Relaxed surfaces of InRbNa2Sc2O6 (P63/mmc)

Miller indices refer to the conventional cell with roughly a = 3.2 Å, c = 34.4 Å. A slab's termination, or an adsorbate's site, needn't be the most stable one. Unless it was free, the lattice is the bulk crystal's, which may come from another functional.

A (0001) slab (4 In, 8 Na, 24 O, 4 Rb and 8 Sc atoms), relaxed in r2SCAN:
48
Lattice="3.2144 0 0 0 5.5675 0 0 0 50.4378" pbc="T T F"
Rb 0 0.09 8.275
O 1.607 4.672 10.086
O 0 1.814 10.162
Sc 0 3.678 11.142
Sc 1.607 0.931 11.252
O 1.607 2.795 12.269
O 0 5.54 12.298
Na 0 1.861 13.886
Na 1.607 4.624 13.861
O 1.607 0.929 15.428
O 0 3.707 15.431
In 1.607 2.782 16.61
In 0 5.566 16.602
O 0 1.853 17.783
O 1.607 4.639 17.781
Na 1.607 0.925 19.336
Na 0 3.711 19.336
O 1.607 2.782 20.926
O 0 5.566 20.927
Sc 0 1.854 22.011
Sc 1.607 4.638 22.012
O 1.607 0.926 23.096
O 0 3.71 23.096
Rb 1.607 2.782 25.219
Rb 0 5.566 25.219
O 1.607 0.926 27.342
O 0 3.71 27.342
Sc 0 1.854 28.426
Sc 1.607 4.638 28.426
O 1.607 2.782 29.511
O 0 5.566 29.512
Na 1.607 0.927 31.101
Na 0 3.709 31.102
O 0 1.855 32.657
O 1.607 4.636 32.655
In 1.607 2.782 33.836
In 0 5.566 33.828
O 1.607 0.923 35.007
O 0 3.713 35.01
Na 0 1.84 36.577
Na 1.607 4.645 36.552
O 1.607 2.756 38.139
O 0 0.012 38.169
Sc 0 3.715 39.186
Sc 1.607 0.895 39.296
O 1.607 4.598 40.276
O 0 1.888 40.351
Rb 1.607 2.874 42.162

A (0001) slab (8 In, 16 Na, 48 O, 8 Rb and 16 Sc atoms), relaxed in r2SCAN with the first 50 atoms held:
96
Lattice="3.2144 0 0 0 5.5675 0 0 0 84.9756" pbc="T T F"
Rb 0 0 25.219
Rb 1.607 2.784 25.219
O 1.607 0.928 27.346
O 0 3.712 27.346
Sc 0 1.856 28.424
Sc 1.607 4.64 28.424
O 0 0 29.504
O 1.607 2.784 29.504
Na 1.607 0.928 31.112
Na 0 3.712 31.112
O 0 1.856 32.687
O 1.607 4.64 32.687
In 0 0 33.853
In 1.607 2.784 33.853
O 1.607 0.928 35.019
O 0 3.712 35.019
Na 0 1.856 36.595
Na 1.607 4.64 36.595
O 0 0 38.203
O 1.607 2.784 38.203
Sc 1.607 0.928 39.282
Sc 0 3.712 39.282
O 0 1.856 40.361
O 1.607 4.64 40.361
Rb 0 0 42.488
Rb 1.607 2.784 42.488
O 0 1.856 44.615
O 1.607 4.64 44.615
Sc 1.607 0.928 45.693
Sc 0 3.712 45.693
O 0 0 46.772
O 1.607 2.784 46.772
Na 0 1.856 48.381
Na 1.607 4.64 48.381
O 1.607 0.928 49.956
O 0 3.712 49.956
In 0 0 51.122
In 1.607 2.784 51.122
O 0 1.856 52.288
O 1.607 4.64 52.288
Na 1.607 0.928 53.864
Na 0 3.712 53.864
O 0 0 55.472
O 1.607 2.784 55.472
Sc 0 1.856 56.551
Sc 1.607 4.64 56.551
O 1.607 0.928 57.629
O 0 3.712 57.629
Rb 0 0 59.757
Rb 1.607 2.784 59.757
Rb 0 0.09 8.275
O 1.607 4.672 10.086
O 0 1.814 10.162
Sc 0 3.678 11.142
Sc 1.607 0.931 11.252
O 1.607 2.795 12.269
O 0 5.54 12.298
Na 0 1.861 13.886
Na 1.607 4.624 13.861
O 1.607 0.929 15.428
O 0 3.707 15.431
In 1.607 2.782 16.61
In 0 5.566 16.602
O 0 1.853 17.783
O 1.607 4.639 17.781
Na 1.607 0.925 19.336
Na 0 3.711 19.336
O 1.607 2.782 20.926
O 0 5.566 20.927
Sc 0 1.854 22.011
Sc 1.607 4.638 22.012
O 1.607 0.926 23.096
O 0 3.71 23.096
O 1.607 0.926 61.88
O 0 3.71 61.88
Sc 0 1.854 62.964
Sc 1.607 4.638 62.964
O 1.607 2.782 64.049
O 0 5.566 64.049
Na 1.607 0.927 65.639
Na 0 3.709 65.64
O 0 1.855 67.195
O 1.607 4.636 67.193
In 1.607 2.782 68.373
In 0 5.566 68.366
O 1.607 0.923 69.545
O 0 3.713 69.548
Na 0 1.84 71.115
Na 1.607 4.645 71.089
O 0 0.012 72.706
O 1.607 2.756 72.677
Sc 0 3.715 73.724
Sc 1.607 0.895 73.834
O 1.607 4.598 74.814
O 0 1.888 74.889
Rb 1.607 2.874 76.7
